Relaxed point defects in ZnAgGaTe3 (I-42d)

Each is one defect in a periodic cell, named by the atoms that it adds and removes. Nearby atoms may have rearranged, and its site needn't be the most stable one. Unless it was free, the lattice is the bulk crystal's, which may come from another functional.

One Te vacancy (Ag16Ga16Te47Zn16, charge +2), relaxed in r2SCAN+rVV10:
95
Lattice="0 12.4627 0 12.4627 6.2314 0 3.1157 -3.1157 -18.1894" pbc="T T T"
Zn 12.374 6.179 -18.181
Te 7.662 4.527 -16.794
Te 13.919 4.532 -16.794
Te 10.972 1.639 -16.724
Te 10.943 7.826 -16.709
Te 4.721 7.881 -16.709
Te 7.807 10.762 -16.703
Te 13.905 10.876 -16.663
Ag 9.283 6.168 -15.26
Ag 9.439 12.42 -15.27
Ag 3.127 6.252 -15.214
Ga 12.462 3.103 -15.126
Ga 6.258 9.312 -15.136
Ga 12.416 9.32 -15.13
Ag 2.77 -0.316 -14.931
Ga 6.644 3.498 -14.678
Te 7.776 1.461 -13.652
Te 10.975 4.692 -13.65
Te 4.818 10.965 -13.686
Te 7.755 7.774 -13.629
Te 13.979 7.862 -13.601
Te 10.963 10.894 -13.604
Te 13.976 14.028 -13.624
Te 4.731 4.76 -13.536
Ag 9.322 3.138 -12.079
Ga 12.465 6.252 -12.119
Ag 3.155 9.425 -12.115
Ga 12.46 12.484 -12.119
Ag 3.137 3.147 -11.972
Ga 6.24 6.338 -12.021
Ag 9.341 9.339 -12.02
Ga 6.222 12.478 -12.039
Te 13.974 4.76 -10.577
Te 10.944 13.967 -10.572
Te 4.728 1.493 -10.51
Te 7.737 4.77 -10.543
Te 10.962 7.71 -10.541
Te 4.696 7.794 -10.523
Te 7.745 10.984 -10.535
Te 13.953 11.016 -10.54
Zn 3.094 -0.007 -9.073
Zn 6.25 3.133 -9.062
Zn 9.363 6.229 -9.065
Zn 3.111 6.255 -9.078
Zn 6.237 9.374 -9.052
Zn 12.461 9.357 -9.088
Zn 9.359 12.48 -9.087
Zn 12.464 15.59 -9.116
Te 1.634 1.627 -7.632
Te 4.593 4.63 -7.64
Te 10.841 4.61 -7.628
Te 1.63 7.87 -7.636
Te 7.872 7.853 -7.627
Te 10.815 10.846 -7.636
Te 4.587 10.863 -7.613
Te 7.879 14.084 -7.625
Ag 6.23 6.238 -6.158
Ag 12.467 6.238 -6.153
Ag 12.451 12.477 -6.187
Ga 3.134 3.112 -6.076
Ga 3.109 9.353 -6.056
Ga 9.337 9.357 -6.053
Ag 6.245 12.466 -6.149
Ga 9.364 15.577 -6.059
Te 4.677 1.605 -4.56
Te 1.568 4.639 -4.6
Te 7.81 4.637 -4.578
Te 4.659 7.831 -4.564
Te 10.896 7.839 -4.564
Te 1.577 10.876 -4.553
Te 10.909 14.057 -4.56
Te 7.786 10.859 -4.54
Ga 12.482 9.365 -3.151
Ga 6.275 3.107 -3.119
Ga 6.207 9.34 -3.088
Ga 12.471 15.588 -3.115
Ag 3.11 6.212 -2.982
Ag 9.344 6.241 -2.956
Ag 9.382 12.44 -2.939
Ag 3.127 12.484 -2.933
Te 1.388 1.59 -1.493
Te 4.759 4.588 -1.511
Te 1.475 7.834 -1.492
Te 7.657 7.822 -1.493
Te 10.963 10.735 -1.464
Te 4.748 10.829 -1.47
Te 7.72 14.073 -1.487
Te 10.979 17.048 -1.505
Zn 3.467 2.624 -0.426
Zn 11.991 12.791 -0.38
Zn 6.256 6.167 -0.011
Zn 3.059 9.4 -0.009
Zn 6.279 12.416 -0.034
Zn 9.323 15.599 -0.028
Zn 12.438 18.618 -0.018

One Te vacancy (Ag16Ga16Te47Zn16, charge -2), relaxed in r2SCAN+rVV10:
95
Lattice="0 12.4627 0 12.4627 6.2314 0 3.1157 -3.1157 -18.1894" pbc="T T T"
Zn 9.374 3.099 -18.164
Zn 6.215 6.198 -18.182
Zn 12.484 12.436 -18.186
Zn 6.358 -0.084 -18.121
Zn 3.156 3.043 -18.14
Zn 12.497 6.215 -18.148
Zn 9.288 9.398 -18.085
Te 4.819 1.589 -16.68
Te 10.981 1.605 -16.706
Te 14.018 4.519 -16.725
Te 7.751 4.569 -16.719
Te 4.829 7.858 -16.75
Te 10.981 7.86 -16.704
Te 13.986 10.79 -16.72
Te 7.638 10.731 -16.578
Ag 2.995 0.108 -15.329
Ag 3.211 6.216 -15.327
Ag 9.292 6.283 -15.199
Ag 9.253 12.498 -15.242
Ga 6.326 3.08 -15.063
Ga 12.462 3.109 -15.132
Ga 12.47 9.347 -15.118
Ga 5.583 9.725 -14.71
Te 7.628 7.89 -13.725
Te 14.019 13.995 -13.706
Te 4.766 4.679 -13.639
Te 10.946 4.67 -13.646
Te 14.008 7.826 -13.576
Te 10.946 10.916 -13.649
Te 7.605 1.439 -13.546
Ga 5.561 -0.399 -12.535
Ga 12.463 6.226 -12.158
Ga 6.337 6.26 -12.211
Ga 12.483 12.463 -12.167
Ag 9.292 3.053 -12.097
Ag 9.28 9.322 -12.053
Ag 3.222 3.13 -11.96
Ag 3.05 9.278 -11.99
Te 7.636 11.059 -10.706
Te 7.75 4.758 -10.56
Te 14.026 4.822 -10.567
Te 10.979 7.73 -10.585
Te 4.82 7.758 -10.609
Te 13.997 11.02 -10.564
Te 10.985 13.942 -10.579
Te 4.826 1.494 -10.512
Zn 6.346 9.426 -9.15
Zn 9.273 12.414 -9.206
Zn 3.178 0.137 -9.089
Zn 6.204 3.16 -9.078
Zn 9.372 6.24 -9.125
Zn 3.159 6.312 -9.14
Zn 12.486 9.365 -9.115
Zn 12.503 15.591 -9.142
Te 10.851 4.613 -7.653
Te 4.6 10.853 -7.66
Te 10.812 10.86 -7.678
Te 7.89 14.087 -7.662
Te 1.619 1.637 -7.596
Te 4.581 4.686 -7.611
Te 1.662 7.876 -7.633
Te 7.898 7.853 -7.638
Ag 6.251 12.466 -6.176
Ag 12.47 12.46 -6.193
Ga 3.122 3.146 -6.054
Ag 12.471 6.204 -6.119
Ag 6.261 6.263 -6.127
Ga 9.375 9.355 -6.064
Ga 9.371 15.556 -6.08
Ga 3.157 9.371 -6.05
Te 4.689 1.62 -4.567
Te 1.547 4.626 -4.55
Te 7.809 4.598 -4.565
Te 7.809 10.857 -4.556
Te 10.923 14.056 -4.559
Te 10.917 7.846 -4.542
Te 4.702 7.863 -4.525
Te 1.577 10.836 -4.52
Ga 6.251 3.106 -3.043
Ag 3.142 6.212 -2.967
Ag 9.336 6.238 -2.959
Ga 12.49 9.324 -3.026
Ga 6.251 9.379 -3.018
Ga 12.478 15.539 -3.038
Ag 3.142 12.477 -2.936
Ag 9.354 12.467 -2.933
Te 4.777 4.606 -1.461
Te 1.478 7.787 -1.465
Te 10.998 10.83 -1.455
Te 10.977 17.055 -1.496
Te 1.495 1.616 -1.435
Te 7.728 7.852 -1.445
Te 4.772 10.848 -1.432
Te 7.697 14.06 -1.44
Zn 0.079 12.331 -0.005

One Te vacancy (Ag16Ga16Te47Zn16, charge +1, atomic moments summing to 0.7 μB), relaxed in r2SCAN+rVV10:
95
Lattice="0 12.4627 0 12.4627 6.2314 0 3.1157 -3.1157 -18.1894" pbc="T T T"
Zn 9.369 3.171 -18.166
Zn 12.364 6.187 -18.165
Te 7.443 4.344 -16.883
Te 13.931 4.537 -16.792
Te 10.957 1.668 -16.728
Te 4.744 7.858 -16.749
Te 7.829 10.747 -16.693
Te 13.89 10.858 -16.656
Te 10.876 7.732 -16.635
Ag 9.068 5.971 -15.274
Ag 3.176 6.213 -15.227
Ag 9.465 12.429 -15.243
Ga 12.481 3.091 -15.128
Ga 6.24 9.303 -15.148
Ga 12.405 9.27 -15.132
Ag 2.784 -0.341 -14.902
Ga 7.318 4.056 -14.148
Te 7.614 1.387 -13.804
Te 10.991 4.679 -13.655
Te 13.992 13.991 -13.654
Te 4.794 4.753 -13.565
Te 7.721 7.765 -13.621
Te 14.004 7.861 -13.593
Te 4.81 10.912 -13.649
Te 10.971 10.865 -13.612
Ag 9.157 3.098 -12.215
Ga 12.47 6.257 -12.132
Ag 3.11 9.395 -12.106
Ga 6.281 12.468 -12.07
Ga 12.445 12.485 -12.145
Ag 3.193 3.183 -11.99
Ga 6.111 6.369 -12.017
Ag 9.324 9.333 -12.035
Te 7.696 4.802 -10.555
Te 13.954 4.756 -10.571
Te 10.957 7.708 -10.552
Te 13.951 11.024 -10.563
Te 10.899 14.002 -10.644
Te 4.738 1.465 -10.538
Te 4.67 7.842 -10.452
Te 7.738 10.955 -10.508
Zn 3.106 -0.01 -9.095
Zn 6.234 3.126 -9.1
Zn 9.351 6.225 -9.084
Zn 3.081 6.259 -9.067
Zn 12.468 9.36 -9.117
Zn 9.375 12.485 -9.128
Zn 12.43 15.574 -9.133
Zn 6.237 9.388 -8.99
Te 1.639 1.629 -7.652
Te 4.586 4.629 -7.652
Te 10.824 10.851 -7.657
Te 7.88 14.083 -7.659
Te 10.828 4.611 -7.637
Te 7.872 7.833 -7.608
Te 1.598 7.875 -7.627
Te 4.573 10.883 -7.58
Ag 12.467 6.243 -6.18
Ag 6.267 12.482 -6.151
Ag 12.435 12.47 -6.167
Ga 3.126 3.119 -6.083
Ga 9.344 3.112 -6.076
Ag 6.21 6.227 -6.141
Ga 9.349 9.361 -6.072
Ga 3.091 9.356 -6.049
Te 4.678 1.612 -4.576
Te 1.57 4.644 -4.59
Te 7.799 4.619 -4.573
Te 4.649 7.841 -4.555
Te 10.914 7.852 -4.58
Te 1.553 10.881 -4.557
Te 7.808 10.865 -4.557
Te 10.884 14.062 -4.561
Ga 6.264 3.094 -3.094
Ga 6.225 9.352 -3.098
Ga 12.486 9.367 -3.132
Ga 12.454 15.583 -3.115
Ag 3.122 6.196 -2.956
Ag 9.366 6.229 -2.989
Ag 3.114 12.501 -2.958
Ag 9.392 12.424 -2.918
Te 1.407 1.601 -1.482
Te 4.798 4.597 -1.488
Te 7.693 7.83 -1.527
Te 1.479 7.862 -1.512
Te 4.771 10.865 -1.51
Te 7.728 14.062 -1.47
Te 10.976 17.051 -1.499
Te 10.982 10.742 -1.432
Zn 3.509 2.622 -0.42
Zn 12.02 12.817 -0.375
Zn 3.161 9.393 -0.021
Zn 6.309 12.383 -0.005
Zn 9.312 15.612 -0.005
Zn 12.451 18.62 -0.014

One Te vacancy (Ag16Ga16Te47Zn16, charge -1, atomic moments summing to 0.7 μB), loosely relaxed in r2SCAN+rVV10:
95
Lattice="0 12.4627 0 12.4627 6.2314 0 3.1157 -3.1157 -18.1894" pbc="T T T"
Zn 9.341 3.124 -18.18
Zn 3.195 9.265 -18.158
Zn 12.49 12.466 -18.181
Zn 6.315 -0.047 -18.148
Zn 3.145 3.083 -18.15
Zn 12.498 6.242 -18.143
Zn 6.19 6.29 -18.096
Zn 9.289 9.387 -18.131
Te 4.795 1.605 -16.682
Te 10.974 1.648 -16.73
Te 14.004 4.548 -16.703
Te 7.722 4.588 -16.713
Te 10.967 7.885 -16.712
Te 13.967 10.803 -16.71
Te 4.812 7.978 -16.63
Te 7.672 10.799 -16.62
Ag 2.971 0.141 -15.329
Ag 3.217 6.219 -15.347
Ag 9.301 12.526 -15.256
Ag 9.31 6.272 -15.233
Ga 6.304 3.085 -15.076
Ga 12.441 3.133 -15.129
Ga 12.446 9.362 -15.111
Ga 5.883 9.79 -14.707
Te 7.654 7.876 -13.708
Te 13.994 13.989 -13.727
Te 7.632 1.445 -13.573
Te 4.749 4.675 -13.647
Te 10.924 4.678 -13.631
Te 13.982 7.838 -13.566
Te 10.925 10.916 -13.635
Ga 5.835 11.999 -12.583
Ga 6.298 6.253 -12.199
Ga 12.484 12.453 -12.167
Ag 9.306 3.038 -12.067
Ga 12.44 6.242 -12.148
Ag 3.232 3.12 -11.952
Ag 2.973 9.226 -11.963
Ag 9.325 9.274 -12.029
Te 7.667 10.997 -10.682
Te 4.809 1.367 -10.635
Te 7.731 4.745 -10.58
Te 14.008 4.816 -10.585
Te 4.798 7.754 -10.614
Te 13.987 10.994 -10.568
Te 10.996 13.933 -10.575
Te 10.985 7.707 -10.529
Zn 6.211 3.05 -9.178
Zn 9.297 12.426 -9.197
Zn 3.193 0.079 -9.112
Zn 9.339 6.215 -9.105
Zn 3.16 6.273 -9.144
Zn 6.325 9.389 -9.132
Zn 12.497 9.357 -9.074
Zn 12.505 15.595 -9.136
Te 4.601 4.602 -7.677
Te 4.595 10.829 -7.655
Te 10.8 10.853 -7.667
Te 7.879 14.06 -7.666
Te 1.65 1.609 -7.612
Te 10.837 4.596 -7.646
Te 7.883 7.838 -7.621
Te 1.663 7.854 -7.643
Ag 6.223 6.208 -6.163
Ag 6.227 12.455 -6.176
Ag 12.46 12.458 -6.186
Ga 3.129 3.129 -6.054
Ag 12.47 6.204 -6.14
Ga 9.351 15.546 -6.075
Ga 3.147 9.345 -6.045
Ga 9.367 9.346 -6.048
Te 4.691 1.618 -4.553
Te 1.56 4.632 -4.554
Te 7.807 4.607 -4.564
Te 7.799 10.861 -4.552
Te 4.706 7.845 -4.533
Te 10.928 7.845 -4.543
Te 1.575 10.832 -4.533
Te 10.92 14.064 -4.55
Ga 6.245 3.125 -3.042
Ag 9.339 6.242 -2.951
Ga 12.489 9.341 -3.034
Ga 6.248 9.372 -3.024
Ga 12.475 15.559 -3.029
Ag 3.108 6.257 -2.944
Ag 3.127 12.475 -2.94
Ag 9.34 12.481 -2.938
Te 4.754 4.624 -1.47
Te 11 10.848 -1.458
Te 10.994 17.081 -1.468
Te 1.485 1.622 -1.44
Te 1.486 7.857 -1.416
Te 7.729 7.867 -1.44
Te 4.753 10.847 -1.433
Te 7.695 14.087 -1.435

One Ga vacancy (Ag16Ga15Te48Zn16, charge -3), relaxed in r2SCAN+rVV10:
95
Lattice="0 12.4627 0 12.4627 6.2314 0 3.1157 -3.1157 -18.1894" pbc="T T T"
Te 7.731 4.596 -16.757
Te 4.735 1.647 -16.733
Te 10.961 1.64 -16.711
Te 13.976 4.588 -16.714
Te 4.738 7.871 -16.748
Te 10.972 7.874 -16.735
Te 7.727 10.811 -16.738
Te 13.961 10.819 -16.737
Ag 9.353 6.222 -15.251
Ag 3.142 -0.005 -15.229
Ga 6.239 3.127 -15.158
Ag 3.114 6.238 -15.25
Ag 9.34 12.447 -15.239
Ga 12.475 3.108 -15.129
Ga 6.227 9.342 -15.143
Ga 12.473 9.341 -15.143
Te 7.731 1.559 -13.65
Te 4.744 4.69 -13.65
Te 10.973 4.679 -13.636
Te 7.729 7.774 -13.644
Te 13.962 7.774 -13.639
Te 4.74 10.897 -13.615
Te 10.97 10.901 -13.641
Te 13.974 14.014 -13.621
Ga 6.243 0.011 -12.106
Ag 3.125 3.121 -12.068
Ga 12.489 6.206 -12.087
Ga 6.202 6.261 -12.09
Ga 12.459 12.455 -12.106
Ag 9.337 3.127 -12.042
Ag 3.114 9.346 -11.987
Ag 9.352 9.332 -12.044
Te 4.734 1.498 -10.562
Te 7.745 10.981 -10.558
Te 13.968 10.966 -10.566
Te 10.953 13.944 -10.559
Te 7.731 4.767 -10.542
Te 13.962 4.758 -10.499
Te 4.727 7.701 -10.497
Te 10.967 7.702 -10.538
Zn 6.213 3.135 -9.058
Zn 12.49 9.336 -9.058
Zn 9.349 12.461 -9.077
Zn 3.262 -0.07 -9.011
Zn 9.349 6.231 -9.031
Zn 2.958 6.307 -9.007
Zn 6.139 9.491 -8.999
Zn 12.541 15.438 -8.991
Te 1.661 1.59 -7.625
Te 4.572 4.649 -7.63
Te 10.853 4.604 -7.619
Te 7.844 7.864 -7.629
Te 10.833 10.845 -7.615
Te 7.867 14.083 -7.616
Te 1.772 7.982 -7.505
Te 4.456 10.721 -7.512
Ag 6.172 12.389 -6.262
Ag 12.519 12.546 -6.261
Ga 3.116 3.122 -6.051
Ag 12.56 6.147 -6.041
Ag 6.143 6.321 -6.046
Ga 9.32 9.355 -6.04
Ga 9.379 15.572 -6.037
Te 4.573 8.033 -4.662
Te 1.665 10.658 -4.663
Te 4.668 1.574 -4.562
Te 7.775 4.628 -4.585
Te 1.562 4.664 -4.561
Te 10.928 7.841 -4.584
Te 7.764 10.849 -4.542
Te 10.932 14.078 -4.539
Ga 6.212 3.113 -3.098
Ag 3.229 6.323 -3.051
Ga 6.193 9.213 -3.131
Ga 12.486 9.355 -3.091
Ag 2.997 12.379 -3.053
Ga 12.505 15.713 -3.133
Ag 9.348 6.235 -2.989
Ag 9.343 12.469 -2.986
Te 1.491 1.614 -1.486
Te 4.749 4.624 -1.491
Te 1.469 7.865 -1.526
Te 7.742 7.855 -1.457
Te 4.766 10.836 -1.528
Te 11.001 10.853 -1.48
Te 7.692 14.084 -1.477
Te 10.959 17.076 -1.461
Zn 3.117 9.354 -0.086
Zn 3.121 3.123 -0.029
Zn 6.251 6.23 -0.034
Zn 12.455 6.231 -0.036
Zn 0.034 6.265 -0.045
Zn 9.372 9.348 -0.012
Zn 6.207 12.429 -0.044
Zn 9.332 15.583 -0.016

One Ga vacancy (Ag16Ga15Te48Zn16, charge -2, atomic moments summing to 0.6 μB), relaxed in r2SCAN+rVV10:
95
Lattice="0 12.4627 0 12.4627 6.2314 0 3.1157 -3.1157 -18.1894" pbc="T T T"
Te 7.732 4.594 -16.754
Te 4.733 1.644 -16.734
Te 10.963 1.639 -16.717
Te 13.97 4.592 -16.722
Te 4.735 7.875 -16.748
Te 10.968 7.877 -16.735
Te 7.724 10.823 -16.739
Te 13.965 10.817 -16.734
Ag 3.135 -0.005 -15.231
Ga 6.237 3.124 -15.157
Ag 3.119 6.237 -15.246
Ag 9.352 6.223 -15.248
Ag 9.344 12.451 -15.239
Ga 12.474 3.109 -15.132
Ga 6.224 9.347 -15.146
Ga 12.471 9.341 -15.142
Te 7.732 1.558 -13.647
Te 4.741 4.681 -13.644
Te 10.97 4.677 -13.637
Te 7.73 7.78 -13.646
Te 13.963 7.776 -13.635
Te 4.734 10.899 -13.619
Te 10.966 10.899 -13.64
Te 13.973 14.013 -13.624
Ga 6.238 0.01 -12.113
Ag 3.123 3.118 -12.056
Ga 12.48 6.211 -12.095
Ga 6.215 6.252 -12.102
Ga 12.46 12.454 -12.113
Ag 9.34 3.124 -12.041
Ag 3.114 9.345 -11.994
Ag 9.35 9.333 -12.042
Te 7.74 10.98 -10.557
Te 13.969 10.973 -10.553
Te 10.957 13.943 -10.556
Te 4.728 1.483 -10.546
Te 7.735 4.761 -10.539
Te 13.957 4.753 -10.508
Te 4.736 7.7 -10.513
Te 10.965 7.704 -10.536
Zn 6.213 3.136 -9.065
Zn 12.487 9.333 -9.06
Zn 9.348 12.459 -9.084
Zn 3.239 -0.09 -9.022
Zn 9.355 6.227 -9.037
Zn 2.987 6.311 -9.023
Zn 6.155 9.466 -9.02
Zn 12.537 15.45 -9.008
Te 1.67 1.583 -7.626
Te 10.85 4.593 -7.612
Te 4.571 4.65 -7.629
Te 7.853 7.865 -7.625
Te 10.845 10.858 -7.614
Te 7.852 14.072 -7.618
Te 1.794 8.009 -7.523
Te 4.459 10.691 -7.517
Ag 6.17 12.38 -6.229
Ag 12.524 12.566 -6.24
Ga 3.119 3.121 -6.055
Ag 12.565 6.146 -6.057
Ag 6.138 6.327 -6.064
Ga 9.341 9.35 -6.043
Ga 9.353 15.576 -6.039
Te 4.564 8.051 -4.655
Te 1.677 10.634 -4.663
Te 4.653 1.571 -4.556
Te 7.76 4.641 -4.576
Te 1.576 4.671 -4.567
Te 10.94 7.831 -4.575
Te 7.776 10.841 -4.545
Te 10.921 14.086 -4.541
Ga 6.212 3.106 -3.093
Ga 6.193 9.243 -3.114
Ga 12.486 9.366 -3.092
Ga 12.502 15.694 -3.119
Ag 9.348 6.237 -2.981
Ag 3.224 6.331 -3.036
Ag 2.987 12.367 -3.044
Ag 9.342 12.47 -2.982
Te 1.49 1.618 -1.496
Te 4.749 4.628 -1.5
Te 1.468 7.861 -1.514
Te 7.732 7.855 -1.466
Te 4.762 10.848 -1.518
Te 10.996 10.852 -1.485
Te 7.699 14.087 -1.478
Te 10.965 17.079 -1.468
Zn 3.118 9.355 -0.069
Zn 3.119 3.127 -0.031
Zn 6.249 6.229 -0.031
Zn 12.455 6.236 -0.036
Zn 0.027 6.254 -0.038
Zn 9.362 9.353 -0.013
Zn 6.21 12.444 -0.034
Zn 9.343 15.582 -0.011

One interstitial Te atom (Ag16Ga16Te49Zn16, charge -2), loosely relaxed in r2SCAN+rVV10:
97
Lattice="0 12.4627 0 12.4627 6.2314 0 3.1157 -3.1157 -18.1894" pbc="T T T"
Zn 9.374 3.102 -18.176
Zn 6.248 6.213 -18.155
Te 6.874 10.543 -17.309
Te 11.347 7.209 -16.97
Te 11.039 1.692 -16.721
Te 4.553 1.769 -16.653
Te 14.191 4.438 -16.746
Te 7.741 4.557 -16.72
Te 13.763 10.742 -16.691
Te 4.591 7.576 -16.619
Te 9.504 10.077 -15.889
Ag 9.404 6.209 -15.284
Ga 11.97 9.274 -15.264
Ag 3.006 0.048 -15.154
Ga 6.039 9.329 -15.199
Ga 6.195 3.148 -15.131
Ga 12.554 3.144 -15.133
Ag 2.913 6.01 -15.111
Ag 9.759 12.618 -14.896
Te 7.734 1.533 -13.716
Te 7.773 7.867 -13.737
Te 13.802 7.883 -13.701
Te 4.735 4.657 -13.556
Te 10.998 4.66 -13.619
Te 4.679 10.953 -13.607
Te 14.03 14.077 -13.569
Te 11.266 11.104 -13.153
Ga 6.241 0.028 -12.165
Ga 6.308 6.306 -12.206
Ga 12.485 6.274 -12.153
Ag 2.956 3.128 -12.058
Ag 9.331 3.084 -12.084
Ag 9.378 9.402 -12.054
Ag 3.127 9.409 -11.964
Ga 12.591 12.731 -11.808
Te 4.722 1.531 -10.61
Te 7.75 4.773 -10.584
Te 4.771 7.728 -10.567
Te 7.726 11.025 -10.568
Te 13.951 4.811 -10.512
Te 10.965 7.716 -10.541
Te 14.077 11.085 -10.387
Te 10.973 14.155 -10.365
Zn 3.154 0.043 -9.117
Zn 6.252 3.128 -9.134
Zn 9.346 6.241 -9.097
Zn 6.205 9.405 -9.124
Zn 12.487 9.376 -9.112
Zn 9.364 12.498 -9.116
Zn 3.264 6.276 -8.988
Zn 12.47 15.746 -8.931
Te 7.836 7.885 -7.68
Te 10.814 10.861 -7.657
Te 1.682 1.651 -7.641
Te 4.7 4.615 -7.572
Te 1.695 7.916 -7.62
Te 4.596 10.887 -7.623
Te 7.863 14.077 -7.644
Te 10.784 4.72 -7.502
Ag 12.501 12.477 -6.222
Ga 3.155 3.135 -6.05
Ag 6.302 6.282 -6.093
Ag 12.577 6.261 -6.104
Ga 9.297 9.373 -6.103
Ag 6.246 12.48 -6.124
Ga 3.142 9.387 -6.022
Ga 9.325 15.554 -6.038
Te 10.872 7.87 -4.662
Te 1.588 4.648 -4.606
Te 10.939 14.056 -4.595
Te 4.655 1.594 -4.537
Te 7.754 4.542 -4.534
Te 4.669 7.848 -4.548
Te 7.776 10.84 -4.539
Te 1.598 10.861 -4.488
Ga 12.432 9.357 -3.189
Ag 9.463 6.121 -3.105
Ga 12.475 15.547 -3.061
Ga 6.186 3.065 -2.994
Ga 6.233 9.314 -3.023
Ag 9.359 12.481 -2.988
Ag 3.112 6.236 -2.948
Ag 3.138 12.488 -2.867
Te 1.373 1.678 -1.555
Te 7.715 7.643 -1.645
Te 11.01 10.815 -1.56
Te 1.462 7.829 -1.457
Te 7.715 14.055 -1.475
Te 11.01 17.041 -1.493
Te 4.733 4.625 -1.437
Te 4.813 10.827 -1.425
Zn 9.644 8.9 -0.313
Zn 2.847 3.391 -0.022
Zn 6.71 12.042 0.001
Zn 0.171 12.288 -0.027
Zn 12.312 12.543 -0.001
Zn 9.348 15.56 -0.001

One interstitial Te atom (Ag16Ga16Te49Zn16, charge -1, atomic moments summing to 0.6 μB), loosely relaxed in r2SCAN+rVV10:
97
Lattice="0 12.4627 0 12.4627 6.2314 0 3.1157 -3.1157 -18.1894" pbc="T T T"
Zn 9.375 3.105 -18.174
Zn 6.255 6.211 -18.184
Te 6.863 10.489 -17.273
Te 11.266 7.322 -16.885
Te 4.597 1.746 -16.671
Te 11.062 1.706 -16.735
Te 14.188 4.464 -16.722
Te 7.735 4.558 -16.726
Te 4.565 7.563 -16.65
Te 13.775 10.738 -16.719
Te 9.367 10.265 -15.98
Ag 3.04 0.062 -15.163
Ag 9.357 6.199 -15.245
Ga 12.062 9.312 -15.221
Ga 6.195 3.152 -15.132
Ga 12.55 3.155 -15.133
Ag 2.903 6.006 -15.125
Ga 5.967 9.268 -15.147
Ag 9.736 12.741 -14.87
Te 7.704 1.564 -13.665
Te 7.739 7.854 -13.722
Te 13.837 7.874 -13.69
Te 4.728 4.664 -13.57
Te 10.994 4.662 -13.62
Te 4.663 10.95 -13.593
Te 14.028 14.068 -13.588
Te 11.18 11.043 -13.226
Ga 6.29 6.288 -12.187
Ga 12.485 6.268 -12.152
Ga 6.235 0.008 -12.141
Ag 3.004 3.11 -12.053
Ag 9.353 3.09 -12.057
Ag 3.12 9.39 -11.956
Ag 9.328 9.358 -12.021
Ga 12.625 12.647 -11.885
Te 4.725 1.512 -10.588
Te 7.753 4.775 -10.581
Te 4.773 7.724 -10.56
Te 13.953 4.805 -10.519
Te 10.967 7.711 -10.546
Te 7.73 11.022 -10.543
Te 14.078 11.044 -10.411
Te 10.995 14.073 -10.429
Zn 3.148 0.032 -9.1
Zn 6.254 3.129 -9.13
Zn 9.353 6.235 -9.091
Zn 6.221 9.384 -9.105
Zn 12.481 9.364 -9.102
Zn 9.373 12.496 -9.096
Zn 3.247 6.27 -9
Zn 12.476 15.69 -8.984
Te 7.859 7.872 -7.661
Te 1.669 1.64 -7.634
Te 4.684 4.61 -7.581
Te 1.696 7.901 -7.624
Te 4.603 10.875 -7.623
Te 10.827 10.856 -7.648
Te 7.873 14.088 -7.644
Te 10.806 4.68 -7.544
Ag 12.512 12.466 -6.212
Ga 3.148 3.125 -6.054
Ag 12.548 6.244 -6.118
Ag 6.289 6.269 -6.108
Ga 9.325 9.364 -6.088
Ag 6.254 12.482 -6.143
Ga 3.146 9.376 -6.026
Ga 9.339 15.565 -6.04
Te 1.587 4.634 -4.588
Te 10.886 7.854 -4.628
Te 7.784 10.839 -4.554
Te 10.948 14.059 -4.601
Te 4.663 1.589 -4.549
Te 7.772 4.57 -4.541
Te 4.678 7.841 -4.545
Te 1.597 10.858 -4.503
Ga 12.429 9.365 -3.16
Ga 12.478 15.551 -3.069
Ga 6.206 3.07 -3.038
Ag 9.412 6.172 -3.048
Ga 6.244 9.319 -3.037
Ag 9.376 12.464 -3.013
Ag 3.118 6.232 -2.948
Ag 3.138 12.479 -2.891
Te 7.728 7.724 -1.563
Te 1.392 1.663 -1.542
Te 4.767 4.623 -1.457
Te 1.468 7.831 -1.467
Te 11.004 10.826 -1.536
Te 7.749 14.068 -1.521
Te 11.001 17.049 -1.509
Te 4.822 10.837 -1.442
Zn 9.633 8.997 -0.196
Zn 2.914 3.387 -0.051
Zn 6.697 12.125 -0.044
Zn 0.13 12.3 -0.034
Zn 12.354 12.523 -0.007
Zn 9.353 15.568 -0.023
